Relaxed structures from a DFT study of S substituting for Mo at the metastable form of the coincidence interface of tetragonal MoSi2(110) with O-terminated α-quartz SiO2(0001)

They can include metastable forms and reference structures, such as a clean host or a free molecule. Learned potentials proposed many of the starting structures, and made any amorphous part.

A periodic cell (Mo26SSi54), relaxed in r2SCAN:
81
Lattice="9.6053 0 0 0 9.6053 0 4.8027 4.8027 11.7272" pbc="T T T"
Si 8.09 1.416 1.22
Si 4.818 1.501 1.258
Si 1.62 1.569 1.261
Si 1.621 4.682 1.266
Si 4.848 4.658 1.26
Si 8.006 4.687 1.258
Si 4.825 7.885 1.267
Si 7.931 7.886 1.266
Si 1.786 7.726 1.387
Si 3.217 3.087 2.593
Si 6.445 3.061 2.579
Si 9.6 3.1 2.591
Si 3.282 6.224 2.627
Si 6.418 6.288 2.595
Si 9.603 6.292 2.59
Si 3.215 9.511 2.589
Si 6.406 9.514 2.591
Si 9.584 9.529 2.624
Mo 1.617 4.692 3.88
Mo 4.827 4.679 3.888
Mo 8.016 4.693 3.879
Mo 1.623 7.883 3.863
Mo 4.814 7.89 3.88
Mo 8.008 7.895 3.878
Mo 1.612 11.104 3.878
Mo 4.813 11.096 3.879
Mo 8.01 11.102 3.893
Si 3.212 3.091 5.172
Si 6.422 3.084 5.167
Si 9.618 3.097 5.168
Si 3.214 6.293 5.172
Si 6.416 6.294 5.172
Si 9.614 6.292 5.164
Si 3.214 9.498 5.164
Si 6.409 9.494 5.168
Si 9.623 9.489 5.155
Si 4.82 4.686 6.503
Si 8.017 4.695 6.494
Si 11.212 4.691 6.49
Si 4.815 7.899 6.49
Si 8.015 7.893 6.487
Si 11.225 7.887 6.492
Si 4.811 11.095 6.494
Si 8.017 11.095 6.486
Si 11.219 11.096 6.486
Mo 3.208 6.299 7.765
Mo 6.414 6.301 7.78
Mo 9.616 6.294 7.779
Mo 3.213 9.496 7.779
Mo 6.42 9.495 7.778
Mo 9.63 9.482 7.77
Mo 3.205 12.698 7.78
Mo 6.426 12.686 7.795
Mo 9.617 12.692 7.778
Si 4.781 4.726 9.035
Si 8.084 11.027 9.031
Si 8.017 4.708 9.069
Si 11.208 4.711 9.067
Si 4.797 7.902 9.068
Si 8.019 7.89 9.065
Si 11.248 7.864 9.08
Si 4.8 11.095 9.069
Si 11.221 11.091 9.064
Si 6.588 12.529 10.273
Si 12.893 6.218 10.439
Si 9.621 6.303 10.401
Si 6.422 6.372 10.396
Si 6.424 9.484 10.392
Si 9.651 9.46 10.398
Si 12.809 9.49 10.401
Si 9.628 12.688 10.392
Si 12.734 12.689 10.392
Mo 4.818 7.922 11.693
Mo 8.03 7.912 11.693
Mo 11.225 7.887 11.693
Mo 4.79 11.09 11.693
Mo 8.041 11.071 11.693
Mo 11.201 11.082 11.693
S 5.408 13.665 11.695
Mo 8.023 14.32 11.693
Mo 11.188 14.295 11.693

A periodic cell (Mo46O84SSi129), relaxed in r2SCAN with the first 48 atoms held:
260
Lattice="13.5521 0 0 6.7438 11.755 0 -0.3492 -0.0214 22.9423" pbc="T T T"
Si 16.511 5.204 0.283
Si 14.201 8.97 0.311
Si 11.928 5.315 0.405
Si 16.348 10.415 0.366
Si 7.39 2.471 0.475
Si 7.372 5.053 0.524
Si 7.349 10.39 0.49
Si 11.913 10.464 0.505
Si 9.685 6.475 0.552
Si 2.932 2.704 0.697
Mo 14.153 3.912 0.733
Mo 16.514 7.814 0.707
Mo 9.684 11.626 0.666
Mo 9.665 3.846 0.772
Si 14.214 6.468 0.814
Mo 7.365 7.794 0.77
Mo 11.899 7.837 0.845
Mo 18.674 11.575 0.752
Mo 14.141 11.664 0.805
Si 5.2 1.276 0.875
Si 9.543 1.252 0.949
Mo 5.162 3.832 0.851
Si 5.188 6.374 0.884
Si 9.77 9.127 0.893
Si 18.676 9.068 0.992
Si 13.552 1.611 1.136
Si 11.629 4.915 20.429
Si 16.412 6.561 20.674
Si 6.897 3.696 20.789
Si 12.889 10.057 20.752
Si 10.749 0.169 20.889
Si 2.037 1.526 20.91
O 11.441 3.391 20.943
Si 7.869 8.209 20.998
O 2.691 5.187 21.535
O 13.506 8.804 21.571
O 2.252 0.127 21.681
O 7.321 2.45 21.734
O 11.479 5.898 21.707
O 16.265 7.817 21.652
O 6.627 4.956 21.784
O 17.121 10.687 21.896
O 12.354 11.065 21.929
O 11.217 1.247 22.045
O 7.086 9.258 22.014
O 1.825 2.641 22.101
O 8.364 7.029 22.054
Si 11.406 2.902 22.54
Mo 1.796 1.874 2.911
Si 8.569 3.193 2.941
Si 10.801 4.492 2.887
Si 15.305 4.519 2.926
Si 8.548 11.027 2.919
Si 13.066 11.01 2.941
Si 17.541 11.022 2.92
Si 8.529 0.539 3.04
Si 4.027 0.552 2.975
Mo 6.285 1.88 3.039
Mo 10.829 1.861 3.013
Si 4.043 3.218 2.993
Si 13.041 3.298 2.956
Si 6.299 4.471 2.957
Mo 4.03 5.819 3.034
Mo 8.553 5.816 2.964
Mo 13.066 5.832 2.988
Si 6.307 7.105 3.003
Si 10.818 7.121 2.974
Si 15.346 7.136 2.953
Si 8.512 8.401 2.964
Si 13.055 8.445 2.951
Mo 6.292 9.718 3.039
Mo 15.32 9.718 3.035
Si 13.067 0.461 3.094
Si 17.526 8.41 3.05
Mo 10.785 9.735 3.05
Si 0.664 1.245 5.239
Si 5.188 1.23 5.224
Si 9.71 1.241 5.237
Si 2.89 2.534 5.216
Si 11.935 2.542 5.243
Mo 5.165 3.84 5.247
Mo 9.688 3.842 5.232
Mo 14.198 3.832 5.21
Si 7.439 5.148 5.218
Si 11.939 5.154 5.241
Si 5.145 6.447 5.231
Si 9.662 6.438 5.208
Si 14.178 6.458 5.224
Si 5.157 9.066 5.25
Si 9.68 9.067 5.227
Si 14.195 9.076 5.234
Mo 9.649 11.695 5.237
Si 7.431 2.535 5.257
Si 2.894 5.156 5.252
Mo 7.419 7.752 5.251
Mo 11.934 7.759 5.258
Mo 16.441 7.751 5.269
Si 7.411 10.355 5.257
Si 11.932 10.367 5.281
Si 16.423 10.362 5.263
Mo 14.172 11.686 5.265
Mo 18.697 11.678 5.26
Si 4.029 0.569 7.456
Si 8.569 0.586 7.507
Si 13.046 0.575 7.501
Mo 1.764 1.892 7.477
Mo 6.303 1.881 7.51
Mo 10.811 1.904 7.49
Si 4.041 3.203 7.48
Si 8.581 3.196 7.534
Si 13.054 3.18 7.547
Si 6.285 4.489 7.502
Si 15.316 4.497 7.531
Mo 4.027 5.799 7.477
Mo 8.549 5.781 7.493
Mo 13.073 5.762 7.496
Si 6.293 7.094 7.512
Si 10.818 7.085 7.482
Si 15.314 7.151 7.549
Si 8.545 8.393 7.506
Si 17.572 8.411 7.53
Mo 6.293 9.691 7.471
Mo 10.79 9.72 7.51
Mo 15.34 9.748 7.475
Si 8.51 11.017 7.5
Si 17.579 11.031 7.531
Si 10.814 4.466 7.559
Si 13.087 8.409 7.566
Si 13.085 10.999 7.584
Mo 5.141 3.85 9.634
Si 5.104 1.286 9.687
Si 14.112 1.27 9.699
Si 2.912 2.464 9.671
Si 7.452 5.112 9.736
Si 2.935 5.214 9.746
Si 9.719 6.419 9.703
Si 5.099 6.471 9.748
Mo 7.452 7.701 9.719
Mo 11.938 7.687 9.694
Mo 16.475 7.774 9.743
Si 7.341 10.306 9.743
Si 16.384 10.382 9.726
Si 11.671 10.523 9.743
Mo 9.529 11.68 9.682
Mo 18.704 11.709 9.671
Mo 7.392 0.009 9.773
Si 9.778 1.24 9.759
Si 7.373 2.567 9.768
Mo 9.718 3.839 9.819
Mo 14.29 3.812 9.81
Si 12.036 5.048 9.773
Si 14.213 6.452 9.758
Si 9.679 8.999 9.773
Si 5.209 9.109 9.763
Mo 11.942 2.452 10.8
S 13.112 9.713 11.066
Si 15.493 3.901 11.926
Si 8.844 11.319 11.931
Si 6.735 0.669 11.989
O 9.892 3.693 11.966
Si 7.521 6.765 11.951
Si 16.592 8.739 11.974
Si 12.221 7.529 12.059
O 3.4 3.222 12.387
O 5.343 1.326 12.552
O 12.429 1.921 12.609
O 7.487 11.718 12.748
O 8.576 5.854 12.799
O 18.014 8.828 12.803
O 9.532 10.171 12.834
O 6.156 6.71 12.879
O 13.507 6.972 12.872
O 15.581 9.629 12.889
O 15.177 4.878 13.183
O 11.182 8.038 13.189
O 7.554 0.226 13.315
Si 9.278 4.434 13.254
Si 4.392 2.37 13.376
Si 13.293 0.95 13.578
Si 5.388 7.864 13.724
Si 14.242 5.981 13.918
Si 10.343 9.244 13.861
O 8.102 3.57 14.041
Si 15.114 10.733 13.972
O 5.419 3.342 14.148
O 3.407 1.528 14.347
O 10.463 4.795 14.316
O 6.55 8.764 14.407
O 12.277 0.065 14.48
O 14.297 1.789 14.555
O 11.393 10.211 14.608
O 13.097 5.213 14.739
O 16.403 11.337 14.701
O 15.247 6.878 14.812
O 4.395 7.152 14.775
O 9.242 8.529 14.785
Si 6.797 3.484 15.015
O 14.075 10.011 14.967
Si 2.151 1.752 15.366
Si 11.627 5.046 15.405
Si 7.779 8.633 15.457
Si 17.768 11.666 15.49
Si 16.616 6.988 15.677
Si 12.622 10.161 15.661
O 6.629 4.848 15.859
O 6.887 2.212 16.029
O 2.328 3.188 16.059
O 11.304 6.413 16.219
O 10.784 1.298 16.277
O 7.577 7.292 16.295
O 2.207 0.551 16.443
O 11.748 3.777 16.397
O 7.77 9.938 16.382
O 3.262 5.631 16.515
O 18.048 10.445 16.522
O 12.572 11.546 16.474
O 16.47 8.292 16.62
O 12.411 8.858 16.565
Si 7.17 5.894 16.958
Si 6.451 1.117 17.149
Si 11.198 2.518 17.244
Si 2.579 4.327 17.171
Si 11.85 7.518 17.265
Si 8.39 11.072 17.33
Si 17.256 9.41 17.494
O 8.51 5.271 17.605
O 14.692 4.749 17.773
O 7.797 0.677 17.951
O 9.88 3.014 18.045
O 5.988 6.215 18.013
O 5.281 1.698 18.109
O 13.117 6.916 18.058
O 12.361 1.985 18.242
O 10.602 7.982 18.194
O 9.591 10.463 18.236
O 7.149 11.582 18.214
O 3.599 3.761 18.274
O 16.145 10.26 18.323
O 4.807 8.642 18.407
Si 9.244 4.352 18.701
Si 14.058 5.835 18.797
Si 15.223 11.412 19.008
Si 13.132 0.865 19.118
Si 4.427 2.656 19.104
Si 5.448 7.303 19.089
Si 10.234 9.259 19.123
O 10.462 5.214 19.342
O 15.278 6.601 19.51
O 8.121 3.953 19.779
O 13.11 5.03 19.816
O 11.61 9.718 19.824
O 14.029 10.738 19.845
O 18.786 11.729 19.943
O 9.46 0.52 19.988
O 3.34 1.83 19.984
O 5.503 3.405 20.035
O 4.326 6.581 19.974
O 6.758 7.713 19.957
O 0.654 1.594 20.073
O 9.137 8.818 20.233

A periodic cell (Mo46O84SSi129), relaxed in r2SCAN with the first 48 atoms held:
260
Lattice="13.5521 0 0 6.7438 11.755 0 -0.3492 -0.0214 22.9423" pbc="T T T"
Si 16.511 5.204 0.283
Si 14.201 8.97 0.311
Si 11.928 5.315 0.405
Si 16.348 10.415 0.366
Si 7.39 2.471 0.475
Si 7.372 5.053 0.524
Si 7.349 10.39 0.49
Si 11.913 10.464 0.505
Si 9.685 6.475 0.552
Si 2.932 2.704 0.697
Mo 14.153 3.912 0.733
Mo 16.514 7.814 0.707
Mo 9.684 11.626 0.666
Mo 9.665 3.846 0.772
Si 14.214 6.468 0.814
Mo 7.365 7.794 0.77
Mo 11.899 7.837 0.845
Mo 18.674 11.575 0.752
Mo 14.141 11.664 0.805
Si 5.2 1.276 0.875
Si 9.543 1.252 0.949
Mo 5.162 3.832 0.851
Si 5.188 6.374 0.884
Si 9.77 9.127 0.893
Si 18.676 9.068 0.992
Si 13.552 1.611 1.136
Si 11.629 4.915 20.429
Si 16.412 6.561 20.674
Si 6.897 3.696 20.789
Si 12.889 10.057 20.752
Si 10.749 0.169 20.889
Si 2.037 1.526 20.91
O 11.441 3.391 20.943
Si 7.869 8.209 20.998
O 2.691 5.187 21.535
O 13.506 8.804 21.571
O 2.252 0.127 21.681
O 7.321 2.45 21.734
O 11.479 5.898 21.707
O 16.265 7.817 21.652
O 6.627 4.956 21.784
O 17.121 10.687 21.896
O 12.354 11.065 21.929
O 11.217 1.247 22.045
O 7.086 9.258 22.014
O 1.825 2.641 22.101
O 8.364 7.029 22.054
Si 11.406 2.902 22.54
Mo 1.795 1.876 2.915
Si 8.57 3.196 2.942
Si 10.801 4.493 2.888
Si 15.304 4.522 2.926
Si 13.055 8.445 2.949
Si 8.546 11.028 2.919
Si 13.066 11.012 2.934
Si 17.542 11.025 2.917
Si 8.527 0.544 3.04
Si 4.025 0.554 2.973
Mo 6.285 1.88 3.044
Mo 10.828 1.862 3.021
Si 4.044 3.221 2.995
Si 13.043 3.299 2.957
Si 6.298 4.473 2.958
Mo 4.029 5.825 3.044
Mo 8.551 5.817 2.968
Mo 13.069 5.833 2.992
Si 6.306 7.106 3.005
Si 10.814 7.121 2.965
Si 15.348 7.139 2.95
Si 8.509 8.402 2.964
Si 17.526 8.412 3.05
Mo 6.289 9.72 3.044
Mo 15.32 9.721 3.046
Si 13.064 0.464 3.097
Mo 10.783 9.737 3.05
Si 0.666 1.249 5.24
Si 5.186 1.237 5.221
Si 9.709 1.248 5.242
Si 2.89 2.538 5.219
Si 11.936 2.546 5.247
Mo 9.69 3.845 5.241
Mo 14.198 3.838 5.224
Si 7.439 5.153 5.224
Si 11.937 5.156 5.242
Si 9.658 6.44 5.208
Si 5.143 6.45 5.239
Si 14.174 6.456 5.214
Mo 11.929 7.757 5.246
Si 9.675 9.071 5.233
Si 14.201 9.087 5.234
Si 16.429 10.372 5.233
Mo 9.647 11.699 5.237
Si 7.432 2.541 5.259
Mo 5.163 3.847 5.255
Si 2.896 5.159 5.259
Mo 7.416 7.754 5.258
Mo 16.436 7.772 5.292
Si 5.159 9.068 5.256
Si 7.411 10.358 5.259
Si 11.923 10.372 5.258
Mo 14.181 11.678 5.281
Mo 18.693 11.679 5.274
Si 4.027 0.568 7.462
Si 8.564 0.594 7.514
Si 13.056 0.585 7.502
Mo 1.77 1.893 7.479
Mo 6.307 1.89 7.504
Mo 10.809 1.901 7.496
Si 4.048 3.207 7.49
Si 8.582 3.199 7.547
Si 6.29 4.492 7.513
Si 15.323 4.488 7.548
Mo 4.027 5.808 7.501
Mo 8.552 5.782 7.506
Mo 13.072 5.791 7.505
Si 6.296 7.096 7.523
Si 10.807 7.098 7.489
Si 15.313 7.103 7.508
Si 8.541 8.395 7.504
Si 13.039 8.407 7.456
Si 17.572 8.419 7.542
Mo 6.282 9.697 7.477
Mo 10.79 9.715 7.49
Si 8.516 11.019 7.506
Si 13.022 11.045 7.543
Si 17.584 11.04 7.543
Si 13.057 3.184 7.556
Si 10.812 4.471 7.566
Mo 15.278 9.732 7.614
Mo 5.142 3.848 9.647
Si 5.113 1.248 9.665
Si 0.612 1.252 9.709
Si 2.925 2.453 9.672
Si 9.731 6.439 9.721
Mo 7.461 7.71 9.723
Mo 11.979 7.766 9.687
Mo 16.416 7.828 9.72
Si 7.361 10.316 9.748
Mo 9.565 11.666 9.677
Mo 14.105 11.704 9.742
Mo 18.741 11.735 9.675
Si 9.803 1.276 9.785
Si 7.363 2.542 9.783
Mo 14.29 3.798 9.81
Mo 9.724 3.851 9.83
Si 7.463 5.107 9.751
Si 12.025 5.056 9.783
Si 2.965 5.24 9.789
Si 14.195 6.383 9.788
Si 5.115 6.465 9.782
Si 9.703 9.014 9.757
Si 5.236 9.106 9.776
Si 16.528 10.489 9.822
S 14.257 9.149 9.851
Si 11.768 10.39 9.863
Mo 11.995 2.449 10.798
Si 15.522 3.899 11.913
Si 8.871 11.3 11.926
Si 6.667 0.52 11.958
O 9.873 3.719 11.969
Si 7.517 6.771 11.953
Si 12.236 7.549 12.027
Si 16.603 8.737 11.959
O 3.407 3.19 12.385
O 5.321 1.273 12.527
O 12.461 1.917 12.606
O 7.516 11.709 12.747
O 8.564 5.872 12.822
O 13.508 6.951 12.844
O 18.009 8.837 12.81
O 9.539 10.138 12.829
O 6.138 6.712 12.862
O 15.532 9.568 12.87
O 15.189 4.868 13.173
O 11.197 8.011 13.184
O 7.507 0.153 13.299
Si 9.273 4.451 13.264
Si 4.402 2.331 13.365
Si 13.315 0.936 13.575
Si 5.391 7.869 13.722
Si 14.249 5.974 13.902
Si 10.362 9.223 13.856
Si 15.11 10.691 13.957
O 5.438 3.305 14.122
O 8.114 3.58 14.062
O 10.472 4.809 14.31
O 3.42 1.507 14.355
O 6.574 8.757 14.388
O 12.289 0.056 14.47
O 14.309 1.775 14.559
O 11.438 10.195 14.567
O 16.418 11.318 14.634
O 13.108 5.214 14.739
O 15.257 6.879 14.785
O 4.405 7.165 14.784
O 9.27 8.529 14.807
Si 6.797 3.469 15.013
O 14.106 9.987 15.004
Si 2.162 1.734 15.37
Si 11.636 5.037 15.4
Si 7.792 8.618 15.453
Si 17.764 11.652 15.461
Si 16.615 6.983 15.67
Si 12.635 10.148 15.659
O 6.602 4.827 15.866
O 6.887 2.196 16.026
O 2.334 3.168 16.068
O 11.309 6.389 16.235
O 10.768 1.278 16.259
O 7.579 7.265 16.268
O 2.209 0.529 16.443
O 11.753 3.75 16.372
O 7.763 9.915 16.39
O 3.257 5.618 16.494
O 18.028 10.428 16.493
O 12.567 11.533 16.471
O 16.456 8.274 16.628
O 12.387 8.849 16.559
Si 7.162 5.879 16.951
Si 6.447 1.106 17.147
Si 11.195 2.499 17.226
Si 2.581 4.319 17.168
Si 11.85 7.506 17.27
Si 8.388 11.053 17.331
Si 17.248 9.401 17.485
O 8.502 5.255 17.598
O 14.696 4.746 17.772
O 7.792 0.669 17.95
O 9.884 3.007 18.033
O 5.989 6.219 18.01
O 5.277 1.692 18.106
O 13.128 6.92 18.056
O 12.358 1.962 18.223
O 10.605 7.965 18.208
O 9.594 10.445 18.232
O 7.152 11.565 18.22
O 3.605 3.765 18.274
O 16.146 10.257 18.319
O 4.807 8.643 18.398
Si 9.245 4.342 18.696
Si 14.061 5.833 18.795
Si 15.224 11.408 19.006
Si 13.133 0.856 19.114
Si 4.428 2.654 19.102
Si 5.448 7.307 19.085
Si 10.238 9.249 19.126
O 10.461 5.205 19.34
O 15.28 6.598 19.509
O 8.123 3.945 19.778
O 13.108 5.031 19.812
O 11.612 9.716 19.822
O 14.032 10.734 19.847
O 18.788 11.726 19.947
O 9.461 0.518 19.985
O 3.34 1.831 19.983
O 5.505 3.402 20.032
O 4.326 6.586 19.973
O 6.758 7.717 19.954
O 0.655 1.592 20.067
O 9.141 8.816 20.239

A slab (Mo46O84SSi129, net moment 3.6 μB), relaxed in r2SCAN with the first 48 atoms held:
260
Lattice="13.5521 0 0 6.7438 11.755 0 0 0 35.91" pbc="T T F"
Si 11.629 4.915 14.984
Si 16.412 6.561 15.229
Si 6.897 3.696 15.343
Si 12.889 10.057 15.307
Si 10.749 0.169 15.443
Si 2.037 1.526 15.464
O 11.441 3.391 15.498
Si 7.869 8.209 15.552
O 16.243 5.187 16.089
O 13.506 8.804 16.125
O 2.252 0.127 16.235
O 16.265 7.817 16.206
O 7.321 2.45 16.288
O 6.627 4.956 16.338
O 11.479 5.898 16.261
O 17.121 10.687 16.451
O 12.354 11.065 16.483
O 11.217 1.247 16.599
O 8.364 7.029 16.608
O 7.086 9.258 16.568
O 1.825 2.641 16.655
Si 11.406 2.902 17.094
Si 16.162 5.183 17.779
Si 13.852 8.949 17.808
Si 11.579 5.293 17.901
Si 15.999 10.393 17.863
Si 7.041 2.45 17.971
Si 7.023 5.032 18.02
Si 9.335 6.453 18.048
Si 6.999 10.368 17.986
Si 11.564 10.442 18.001
Si 2.583 2.683 18.193
Mo 13.804 3.891 18.23
Mo 16.165 7.792 18.203
Mo 9.335 11.605 18.162
Mo 18.325 11.553 18.248
Mo 4.813 3.811 18.348
Mo 9.316 3.824 18.268
Si 13.864 6.447 18.31
Mo 7.016 7.773 18.266
Mo 11.55 7.816 18.341
Mo 13.792 11.643 18.301
Si 9.194 1.23 18.445
Si 4.851 1.255 18.372
Si 4.839 6.353 18.38
Si 9.421 9.106 18.389
Si 18.327 9.046 18.489
Si 13.203 1.589 18.633
O 3.874 2.511 6.499
O 10.238 9.243 6.722
O 4.84 1.276 6.78
O 8.745 5.077 6.781
O 5.33 7.558 6.794
O 12.905 1.071 6.86
O 15.034 11.208 6.994
O 15.058 5.229 7.106
O 7.733 11 7.827
Si 4.477 2.308 7.988
O 8.238 6.039 7.976
O 17.541 9.392 7.97
Si 13.518 0.513 8.239
Si 9.958 9.835 8.201
O 15.641 4.261 8.255
Si 9.053 4.675 8.316
Si 5.043 8.123 8.279
O 9.095 11.274 8.269
O 16.184 9.05 8.381
Si 15.353 10.524 8.403
O 5.628 3.262 8.57
Si 14.588 5.443 8.643
O 10.536 4.711 8.896
O 6.374 8.698 8.985
O 9.102 8.717 9.003
O 11.321 10.268 8.964
O 12.275 0.006 9.146
O 14.399 1.549 9.118
O 8.243 3.497 9.053
O 13.1 5.12 9.101
O 3.598 1.773 9.208
O 14 10.101 9.2
O 4.311 7.108 9.305
O 16.294 11.525 9.268
O 15.155 6.667 9.516
Si 6.757 3.43 9.705
Si 7.729 8.613 9.849
Si 11.732 4.973 9.94
Si 2.188 1.686 9.991
Si 12.583 10.152 9.962
Si 17.695 11.653 10.051
Si 16.591 6.888 10.26
O 6.504 4.804 10.516
O 7.721 7.2 10.633
O 6.715 2.166 10.701
O 2.066 3.098 10.772
O 11.416 6.328 10.763
O 12.419 8.802 10.836
O 10.795 1.254 10.919
O 11.867 3.716 10.947
O 7.772 9.829 10.926
O 3.319 5.498 11.05
O 17.889 10.37 11.036
O 12.563 11.427 10.968
O 2.281 0.476 11.072
O 16.439 8.125 11.301
Si 7.166 5.938 11.452
Si 6.374 0.977 11.726
Si 11.92 7.545 11.699
Si 11.228 2.507 11.811
Si 2.563 4.262 11.754
Si 8.366 10.993 11.862
Si 17.18 9.347 12.06
O 8.471 5.302 12.177
O 14.734 4.815 12.391
O 7.762 0.608 12.497
O 6.013 6.395 12.49
O 9.907 3.074 12.572
O 13.175 7.02 12.579
O 10.683 8.017 12.655
O 7.103 11.533 12.724
O 5.236 1.49 12.769
O 3.619 3.658 12.812
O 9.53 10.409 12.84
O 12.35 1.987 12.865
O 16.078 10.187 12.912
O 18.321 8.714 13.036
Si 9.235 4.381 13.247
Si 14.056 5.913 13.349
Si 5.428 7.36 13.639
Si 15.215 11.387 13.56
Si 13.136 0.825 13.658
Si 4.445 2.579 13.665
Si 10.252 9.216 13.651
O 10.439 5.234 13.931
O 15.244 6.667 14.124
O 13.086 5.095 14.349
O 8.138 3.956 14.356
O 11.607 9.698 14.395
O 9.472 0.506 14.526
O 4.319 6.571 14.507
O 14.037 10.763 14.459
O 18.806 11.708 14.537
O 14.227 1.551 14.611
O 3.371 1.829 14.618
O 5.53 3.379 14.559
O 6.721 7.722 14.56
O 9.173 8.721 14.779
Mo 1.444 1.855 20.418
Si 8.215 3.174 20.428
Si 12.687 3.277 20.447
Si 10.448 4.474 20.375
Si 14.952 4.5 20.421
Si 14.997 7.121 20.445
Si 12.704 8.432 20.442
Si 8.196 11.01 20.422
Si 12.713 10.994 20.439
Si 17.191 11.009 20.419
Si 3.675 0.536 20.475
Si 8.174 0.524 20.542
Mo 10.475 1.844 20.52
Mo 5.931 1.859 20.542
Si 3.693 3.2 20.489
Si 5.946 4.451 20.455
Mo 3.68 5.805 20.532
Mo 8.198 5.801 20.47
Mo 12.713 5.818 20.485
Si 5.956 7.091 20.499
Si 10.464 7.108 20.468
Si 8.159 8.387 20.463
Si 17.177 8.398 20.548
Mo 5.941 9.704 20.543
Mo 14.968 9.703 20.542
Si 12.715 0.451 20.596
Mo 10.431 9.72 20.556
Si 4.827 1.212 22.727
Si 9.355 1.224 22.729
Si 13.865 1.238 22.742
Si 2.542 2.522 22.712
Mo 9.332 3.822 22.73
Mo 13.844 3.822 22.709
Si 7.08 5.137 22.711
Si 11.586 5.143 22.702
Si 16.1 5.139 22.735
Si 4.8 6.435 22.718
Si 9.304 6.432 22.7
Si 13.826 6.452 22.7
Si 9.321 9.059 22.737
Si 13.838 9.066 22.727
Si 7.067 2.513 22.753
Si 11.583 2.525 22.769
Mo 4.809 3.823 22.751
Mo 7.058 7.745 22.767
Mo 16.1 7.738 22.773
Mo 11.58 7.751 22.758
Si 18.36 9.056 22.753
Si 7.058 10.345 22.769
Si 11.58 10.362 22.782
Si 16.071 10.353 22.759
Mo 9.29 11.686 22.754
Mo 13.818 11.675 22.787
Mo 18.346 11.67 22.766
Si 3.667 0.535 24.994
Si 12.712 0.559 25.008
Mo 1.426 1.894 24.986
Mo 5.927 1.869 25.023
Si 3.689 3.167 25.027
Si 8.211 3.184 24.982
Si 5.913 4.457 24.991
Si 10.43 4.484 24.959
Si 14.95 4.493 24.965
Mo 3.688 5.782 24.963
Mo 8.184 5.775 24.985
Mo 12.721 5.78 24.957
Si 5.942 7.082 25.032
Si 10.468 7.116 24.979
Si 14.994 7.168 24.995
Si 8.184 8.372 25.034
Si 17.221 8.405 25.047
Mo 5.929 9.693 25.008
Mo 10.423 9.71 24.99
Mo 15.005 9.741 24.967
Si 8.17 11.003 25.03
Si 17.236 11.028 24.999
Si 8.198 0.56 25.065
Mo 10.478 1.895 25.053
Si 12.694 3.19 25.122
Si 12.71 8.429 25.088
Si 12.727 10.985 25.124
Si 13.781 1.458 27.14
Si 11.565 5.095 27.136
Si 16.168 5.214 27.076
Si 13.784 6.682 27.055
Si 4.752 1.059 27.225
Si 7.135 2.496 27.172
Mo 9.347 3.845 27.19
Si 6.993 5.049 27.193
Si 9.401 6.454 27.179
Mo 7.077 7.629 27.235
Mo 11.546 7.693 27.208
Si 16.149 10.414 27.191
Mo 9.205 11.627 27.2
Mo 18.377 11.712 27.199
Si 2.531 2.38 27.272
Mo 4.793 3.744 27.292
Mo 13.875 3.984 27.26
Si 4.763 6.447 27.26
Mo 16.054 7.771 27.275
Si 18.386 9.034 27.297
Si 9.354 9.05 27.276
Si 7.048 10.134 27.264
Si 11.489 10.268 27.345
Mo 13.809 11.685 27.315
Si 9.401 1.244 27.364
Mo 11.576 2.554 27.752
S 14.893 9.666 28.727
Si 0.32 0.011 28.923
Si 8.177 5.78 29.037
Si 5.879 1.974 29.067
Si 2.659 3.898 29.06
Si 12.634 5.929 29.117
Si 15.034 6.008 29.06
